Relaxed surfaces of ReTa2Au2 (I4/mmm)

Miller indices refer to the conventional cell with roughly a = 3.3 Å, c = 15.5 Å. A slab's termination, or an adsorbate's site, needn't be the most stable one. Unless it was free, the lattice is the bulk crystal's, which may come from another functional.

A (001) slab (4 Au, 2 Re and 4 Ta atoms), relaxed in r2SCAN+rVV10:
10
Lattice="3.3035 0 0 0 3.3035 0 0 0 28.554" pbc="T T F"
Au 0 0 7.337
Ta 1.652 1.652 8.932
Re 0 0 10.487
Ta 1.652 1.652 11.965
Au 0 0 13.509
Au 1.652 1.652 15.045
Ta 0 0 16.589
Re 1.652 1.652 18.067
Ta 0 0 19.622
Au 1.652 1.652 21.217

A (110) slab (12 Au, 6 Re and 12 Ta atoms), relaxed in r2SCAN+rVV10:
30
Lattice="4.6719 0 0 -2.336 7.5955 0 0 0 26.5798" pbc="T T F"
Au 0 2.993 7.299
Au 2.336 4.603 7.299
Ta 2.336 1.448 7.488
Ta 0 6.148 7.488
Re 0 0 7.659
Ta 0 1.53 9.728
Ta 2.336 6.065 9.728
Re 2.336 0 9.8
Au 2.336 3.037 9.768
Au 0 4.559 9.768
Re 0 0 12.102
Ta 2.336 1.492 12.132
Au 0 3.025 12.119
Au 2.336 4.57 12.119
Ta 0 6.104 12.132
Ta 0 1.492 14.448
Ta 2.336 6.104 14.448
Re 2.336 0 14.478
Au 2.336 3.025 14.461
Au 0 4.57 14.461
Re 0 0 16.78
Au 0 3.037 16.812
Au 2.336 4.559 16.812
Ta 2.336 1.53 16.851
Ta 0 6.065 16.851
Re 2.336 0 18.921
Ta 0 1.448 19.092
Ta 2.336 6.148 19.092
Au 2.336 2.993 19.281
Au 0 4.603 19.281

A (112) slab (12 Au, 6 Re and 12 Ta atoms), relaxed in r2SCAN+rVV10:
30
Lattice="4.6719 0 0 0 7.9466 0 0 0 27.8447" pbc="T T F"
Au 0 3.892 7.451
Ta 2.336 5.302 8.086
Re 0 6.597 8.59
Au 0 1.499 8.796
Ta 2.336 0.056 8.89
Au 2.336 2.925 9.469
Ta 0 4.441 10.084
Re 2.336 5.905 10.634
Ta 0 7.386 11.016
Au 2.336 0.881 11.476
Au 0 2.304 11.827
Ta 2.336 3.757 12.319
Re 0 5.218 12.813
Ta 2.336 6.627 13.305
Au 0 0.156 13.697
Au 2.336 1.611 14.147
Ta 0 3.086 14.54
Re 2.336 4.495 15.032
Ta 0 5.956 15.525
Au 2.336 7.409 16.018
Au 0 0.885 16.369
Ta 2.336 2.327 16.829
Re 0 3.808 17.211
Ta 2.336 5.272 17.761
Au 0 6.788 18.376
Au 2.336 0.267 19.048
Ta 0 1.71 18.955
Re 2.336 3.117 19.255
Ta 0 4.411 19.759
Au 2.336 5.821 20.394

A (103) slab (24 Au, 12 Re and 24 Ta atoms), relaxed in r2SCAN+rVV10:
60
Lattice="6.6071 0 0 -1.6518 9.069 0 0 0 31.5008" pbc="T T F"
Re 4.966 8.778 7.852
Au 1.712 4.61 8.118
Au 4.898 4.548 8.31
Ta -0.025 6.784 8.363
Ta 3.322 6.82 8.354
Au 3.257 2.353 8.836
Au 0.058 2.499 8.874
Ta 1.659 0.368 9.639
Ta 4.957 0.405 9.611
Re 1.654 7.34 10.346
Re 4.951 7.283 10.413
Ta 0.028 5.113 10.595
Ta 3.271 5.131 10.61
Au 1.668 2.931 11.234
Au 4.942 2.951 11.215
Au 3.312 0.743 11.921
Au -0.008 0.763 11.861
Ta -0.009 7.602 12.487
Ta 3.311 7.605 12.487
Re 1.65 5.437 12.981
Re 4.955 5.436 12.984
Ta -0.004 3.323 13.468
Ta 3.309 3.313 13.484
Au 1.638 1.143 14.114
Au 4.969 1.142 14.119
Au 1.652 8.009 14.658
Au 4.955 8.002 14.662
Ta 0.001 5.788 15.166
Ta 3.304 5.786 15.176
Re 4.956 3.655 15.749
Re 1.651 3.652 15.751
Ta -0.001 1.519 16.335
Ta 3.303 1.522 16.325
Au 0 8.375 16.839
Au 3.303 8.367 16.843
Au 1.638 6.166 17.381
Au 4.969 6.164 17.387
Ta 0.004 3.985 18.033
Ta 3.298 3.995 18.017
Re 1.652 1.872 18.517
Re 4.957 1.87 18.52
Ta 1.644 8.772 19.014
Ta 4.964 8.775 19.014
Au 0.008 6.545 19.639
Au 3.295 6.565 19.58
Au 1.665 4.357 20.285
Au 4.939 4.377 20.267
Ta -0.028 2.195 20.906
Ta 3.336 2.176 20.891
Re 1.656 0.025 21.088
Re 3.302 9.037 21.154
Ta 1.651 6.903 21.889
Ta 4.948 6.94 21.861
Au -0.058 4.809 22.626
Au 3.35 4.955 22.665
Ta 0.025 0.523 23.138
Ta 3.285 0.488 23.147
Au 1.709 2.759 23.19
Au 4.895 2.698 23.383
Re -0.011 7.598 23.648
